Relaxed surfaces of GaIn4As5 (R3m)

Miller indices refer to the conventional cell with roughly a = 4.2 Å, c = 51.8 Å. A slab's termination, or an adsorbate's site, needn't be the most stable one. Unless it was free, the lattice is the bulk crystal's, which may come from another functional.

A (11-20) slab (25 As, 5 Ga and 20 In atoms), relaxed in r2SCAN:
50
Lattice="7.3775 0 0 2.4592 17.4185 0 0 0 22.8588" pbc="T T F"
As 5.003 6.044 6.838
As 2.531 9.616 6.84
As 7.459 2.415 6.903
As 7.445 13.205 6.866
As 4.9 16.764 7.23
In 2.721 7.102 7.545
In 5.197 3.536 7.571
In 7.632 10.684 7.557
In 5.175 14.203 7.66
Ga 0.225 0.195 7.848
In 1.135 3.286 9.19
In 6.031 6.839 9.162
In 3.549 10.354 9.188
In 8.472 13.952 9.212
As 3.615 2.415 9.311
As 1.134 5.935 9.261
As 6.044 9.492 9.256
As 3.553 13.001 9.295
As 8.465 16.609 9.414
Ga 6.031 17.371 9.352
As 7.337 2.436 11.429
In 4.857 3.366 11.429
As 4.878 6.015 11.429
In 2.36 6.838 11.429
As 2.379 9.494 11.429
In 7.263 10.391 11.429
As 7.29 13.052 11.429
In 4.798 13.946 11.429
As 4.823 16.626 11.429
Ga 9.756 17.381 11.429
As 8.465 16.609 13.445
As 3.615 2.415 13.548
Ga 6.031 17.371 13.507
As 1.134 5.935 13.598
As 6.044 9.492 13.602
As 3.553 13.001 13.564
In 8.472 13.952 13.647
In 1.135 3.286 13.669
In 6.031 6.839 13.697
In 3.549 10.354 13.671
Ga 0.225 0.195 15.011
In 5.175 14.203 15.199
In 5.197 3.536 15.288
In 2.721 7.102 15.314
In 7.632 10.684 15.301
As 4.9 16.764 15.629
As 7.459 2.415 15.956
As 5.003 6.044 16.021
As 2.531 9.616 16.018
As 7.445 13.205 15.992

A (0 1 -1 20) slab (25 As, 5 Ga and 20 In atoms), relaxed in r2SCAN with the first 10 atoms held:
50
Lattice="4.2594 0 0 0 30.1355 0 0 0 23.113" pbc="T T F"
As 0 25.535 11.434
As 0 1.466 11.489
In 2.13 3 11.528
As 0 7.535 11.549
In 2.13 27.066 11.468
In 2.13 9.07 11.588
As 0 13.604 11.608
In 2.13 15.14 11.648
Ga 2.13 21.106 11.562
As 0 19.682 11.679
As 0 1.312 6.917
As 0 7.409 6.953
As 0 13.444 6.988
As 0 19.47 7.064
As 0 25.316 7.368
In 2.13 2.607 7.659
In 2.13 8.706 7.702
In 2.13 14.747 7.725
In 2.13 20.76 7.8
Ga 2.13 26.491 7.949
In 0 30.117 9.223
In 0 6.112 9.274
In 0 12.193 9.337
As 2.13 28.542 9.259
As 2.13 4.561 9.387
In 0 18.22 9.425
As 2.13 10.636 9.452
As 2.13 16.667 9.482
Ga 0 24.032 9.483
As 2.13 22.656 9.606
As 2.13 22.541 13.572
As 2.13 28.581 13.626
In 0 0.002 13.727
As 2.13 4.516 13.693
As 2.13 16.854 13.681
Ga 0 18.226 13.738
In 0 24.095 13.687
In 0 6.073 13.791
As 2.13 10.631 13.771
In 0 12.198 13.864
Ga 2.13 14.964 15.213
In 2.13 20.604 15.311
In 2.13 26.616 15.35
In 2.13 2.541 15.393
In 2.13 8.635 15.445
As 0 13.875 15.932
As 0 19.269 15.98
As 0 1.222 16.094
As 0 7.313 16.146
As 0 25.31 16.063

A (11-23) slab (25 As, 5 Ga and 20 In atoms), relaxed in r2SCAN with the first 18 atoms held:
50
Lattice="7.3775 0 0 -1.2296 17.5482 0 0 0 24.5881" pbc="T T F"
As 6.148 8.719 10.533
In 3.689 9.631 10.644
As 3.689 12.248 10.965
In 1.23 13.162 11.076
As 1.23 15.793 11.398
Ga 6.148 16.516 11.486
As 0 1.405 11.784
In 4.918 2.311 11.895
As 4.918 4.93 12.215
In 2.459 5.842 12.327
As 2.459 8.46 12.647
In 0 9.372 12.758
As 0 11.99 13.078
In 4.918 12.904 13.19
As 4.918 15.534 13.512
Ga 2.459 16.257 13.6
As 3.689 1.147 13.898
In 1.23 2.053 14.009
As 0.174 1.945 7.314
As 1.066 15.852 7.488
As 5.104 5.562 7.704
Ga -0.839 17.176 8.005
In 5.289 2.974 8.112
As 2.7 9.126 8.214
In 2.838 6.542 8.548
As 0.309 12.736 8.572
In 0.398 10.108 8.977
In 5.359 13.498 9.365
As 4.804 16.06 9.4
Ga 2.312 16.714 9.356
As 3.681 1.628 9.666
In 1.217 2.548 9.678
As 1.217 5.178 10.087
In 6.113 6.085 10.105
As 1.216 4.686 14.358
In 6.093 5.531 14.539
As 6.147 8.2 14.803
In 3.633 9.042 14.937
As 3.53 11.73 15.143
Ga -0.849 16.402 15.149
In 1.047 12.848 15.36
In 5.283 2.083 15.727
As 1.327 15.441 15.673
In 2.831 5.566 16.206
As 0.205 0.983 16.251
In 0.441 9.082 16.596
As 5.117 4.476 16.783
In 5.203 11.664 17.092
As 2.708 7.998 17.211
As 0.315 11.516 17.629

A (10-11) slab (30 As, 6 Ga and 24 In atoms), relaxed in r2SCAN with the first 20 atoms held:
60
Lattice="8.5188 0 0 -2.1297 17.4618 0 0 0 24.8256" pbc="T T F"
As 2.13 9.627 10.85
As 6.389 9.627 10.85
In 2.13 6.996 11.035
In 6.389 6.996 11.035
As 0 16.823 11.574
As 4.259 16.823 11.574
In 0 14.18 11.761
In 4.259 14.18 11.761
As 0 6.166 12.327
As 4.259 6.166 12.327
In 0 3.535 12.512
In 4.259 3.535 12.512
As 2.13 13.348 13.052
As 6.389 13.348 13.052
In 2.13 10.717 13.238
In 6.389 10.717 13.238
As 2.13 2.711 13.803
As 6.389 2.711 13.803
Ga 2.13 0.261 13.976
Ga 6.389 0.261 13.976
As 0.876 9.498 6.98
As 3.371 9.472 6.963
In 0.054 7.183 7.832
In 4.182 7.151 7.809
In 6.387 2.982 7.87
As 2.993 16.751 8.044
As 5.523 16.757 8.039
As 6.383 5.952 8.52
As 2.114 5.756 8.606
In 2.259 14.335 8.605
In 6.267 14.348 8.61
As 0 13.148 9.248
In 4.212 10.228 9.424
In 0.058 10.374 9.424
As 4.267 12.889 9.388
In 2.125 3.243 9.453
As -0.239 2.497 10.055
As 4.491 2.5 10.053
Ga 4.335 0.062 10.361
Ga 8.442 0.06 10.36
As 0.026 9.782 14.504
As 4.232 9.785 14.508
In -0.013 7.063 14.873
In 4.269 7.069 14.875
As 2.122 16.866 15.081
As 6.395 16.937 15.079
In 2.128 14.066 15.624
In 6.396 14.263 15.628
In 6.38 3.95 16.211
In 2.137 3.958 16.218
As 2.129 6.565 16.317
As 6.387 6.557 16.337
In -0.71 11.302 16.511
In 4.967 11.305 16.513
Ga 0.02 1.238 16.635
Ga 4.24 1.204 16.58
As 0.015 13.727 17.108
As 4.25 13.737 17.099
As 4.26 3.125 17.756
As -0.002 3.173 17.775
